Relaxed structures from a DFT study of Ge on Ti's site in TiO2 (I41/amd)

They can include metastable forms and reference structures, such as a clean host or a free molecule. Learned potentials proposed many of the starting structures, and made any amorphous part.

A periodic cell (GeO108Ti53), relaxed in r2SCAN:
162
Lattice="-3.7774 7.5549 9.5809 -7.5549 3.7774 -9.5809 -13.221 -1.8887 4.7904" pbc="T T T"
Ti -9.444 3.778 -7.183
O -11.336 3.78 -6.772
O -7.557 3.781 -6.775
O -13.228 3.762 -5.192
O -9.444 3.775 -5.197
Ti -15.115 3.771 -4.769
Ti -11.336 3.776 -4.791
Ti -7.556 3.78 -4.789
O -18.888 1.89 -4.382
O -15.112 1.853 -4.353
O -11.326 1.889 -4.383
O -7.539 1.887 -4.383
O -3.773 1.893 -4.376
O -11.336 5.663 -4.38
O -7.551 5.667 -4.38
O -18.892 3.779 -2.805
O -15.113 3.766 -2.801
O -11.334 3.775 -2.803
O -7.546 3.779 -2.803
O -11.33 7.553 -2.801
Ti -15.109 1.837 -2.373
Ti -18.886 1.887 -2.395
Ti -11.327 1.884 -2.392
Ti -7.545 1.884 -2.395
Ti -3.782 1.894 -2.393
Ti -15.111 5.642 -2.393
Ti -11.334 5.659 -2.394
Ti -7.559 5.668 -2.395
O -17.003 1.893 -1.978
O -13.217 1.891 -1.979
O -9.438 1.889 -1.984
O -5.664 1.884 -1.979
O -17.001 5.664 -1.985
O -13.223 5.666 -1.986
O -9.444 5.662 -1.989
O -18.889 1.889 -0.408
O -15.11 1.885 -0.398
O -11.328 1.886 -0.407
O -7.549 1.896 -0.404
O -3.783 1.898 -0.401
O -18.888 5.671 -0.408
O -15.111 5.662 -0.408
O -11.333 5.663 -0.41
O -7.557 5.667 -0.409
O -11.336 9.446 -0.411
Ti -17.006 1.895 0.004
Ti -13.217 1.891 0.001
Ti -9.441 1.885 0.001
Ti -5.667 1.891 0.026
Ti -1.893 1.89 0.002
Ti -20.778 5.67 0
Ti -17.002 5.671 0.001
Ti -13.224 5.669 0.001
Ti -9.447 5.662 0
Ti -5.669 5.667 0.001
Ti -13.226 9.447 0
Ti -9.451 9.45 -0.003
O -13.223 0.002 0.41
O -9.451 -0.007 0.405
O -5.668 0.008 0.412
O -1.894 0.001 0.409
O -17.002 3.781 0.412
O -13.218 3.778 0.411
O -9.442 3.773 0.409
O -5.666 3.81 0.437
O -17 7.559 0.407
O -13.218 7.555 0.41
O -9.44 7.555 0.399
O -17.016 1.895 1.993
O -13.217 1.889 1.99
O -9.444 1.882 1.986
O -5.671 1.896 1.992
O -1.891 1.889 1.988
O -20.79 5.671 1.982
O -16.989 5.672 1.985
O -13.221 5.668 1.987
O -9.446 5.661 1.98
O -5.668 5.695 2.033
O -17.008 9.446 1.985
O -13.22 9.446 1.987
O -9.448 9.448 1.979
Ti -13.224 0.003 2.396
Ti -9.44 -0.011 2.396
Ti -5.674 0.014 2.402
Ti -16.992 3.785 2.399
Ti -13.215 3.778 2.396
Ti -9.44 3.771 2.394
Ti -5.668 3.824 2.416
Ti -20.782 7.559 2.394
Ti -16.987 7.563 2.398
Ti -13.198 7.556 2.394
Ti -9.392 7.553 2.374
O -15.115 0.013 2.81
O -11.335 -0.01 2.804
O -7.558 -0.004 2.811
O -18.888 3.813 2.82
O -15.109 3.775 2.802
O -11.331 3.778 2.804
O -7.56 3.775 2.812
O -3.776 3.777 2.811
O -18.888 7.533 2.817
O -22.672 7.571 2.799
O -15.104 7.564 2.805
O -11.321 7.557 2.802
O -7.526 7.556 2.758
O -13.223 -0.005 4.382
O -9.443 -0.017 4.385
O -16.997 3.782 4.382
O -13.219 3.781 4.381
O -9.444 3.771 4.384
O -5.669 3.777 4.392
O -20.781 7.55 4.377
O -16.996 7.553 4.381
O -13.208 7.555 4.382
O -9.409 7.557 4.354
Ti -11.336 0.001 4.79
Ti -15.109 3.776 4.79
Ti -11.332 3.781 4.792
Ti -7.561 3.776 4.799
Ti -3.776 3.776 4.793
Ti -18.892 7.554 4.786
Ti -15.109 7.561 4.784
Ti -11.327 7.56 4.77
Ti -7.555 7.559 4.796
O -15.107 1.888 5.199
O -11.33 1.888 5.198
O -7.556 1.876 5.2
O -15.11 5.668 5.19
O -11.318 5.672 5.194
O -7.553 5.663 5.201
O -3.782 5.664 5.2
O -18.887 5.667 5.298
O -15.109 3.775 6.771
O -11.336 3.781 6.773
O -7.564 3.771 6.777
O -18.889 7.526 6.824
O -15.108 7.559 6.771
O -11.329 7.557 6.771
O -7.533 7.555 6.765
Ti -15.11 1.889 7.186
Ti -11.333 1.889 7.184
Ge -18.887 5.666 7.186
Ti -15.157 5.667 7.166
Ti -11.347 5.673 7.18
Ti -7.563 5.654 7.184
Ti -3.786 5.659 7.183
O -17.027 5.668 7.549
O -13.222 1.891 7.594
O -13.229 5.671 7.591
O -9.447 5.675 7.597
O -5.672 5.656 7.598
O -18.888 5.666 9.075
O -15.143 5.665 9.145
O -15.11 1.885 9.174
O -11.341 5.668 9.17
O -7.56 5.667 9.175
Ti -17 5.668 9.581
Ti -13.224 5.666 9.556
Ti -9.446 5.668 9.582
O -13.231 3.782 9.983
O -17.035 5.667 11.553
O -13.217 5.663 11.561
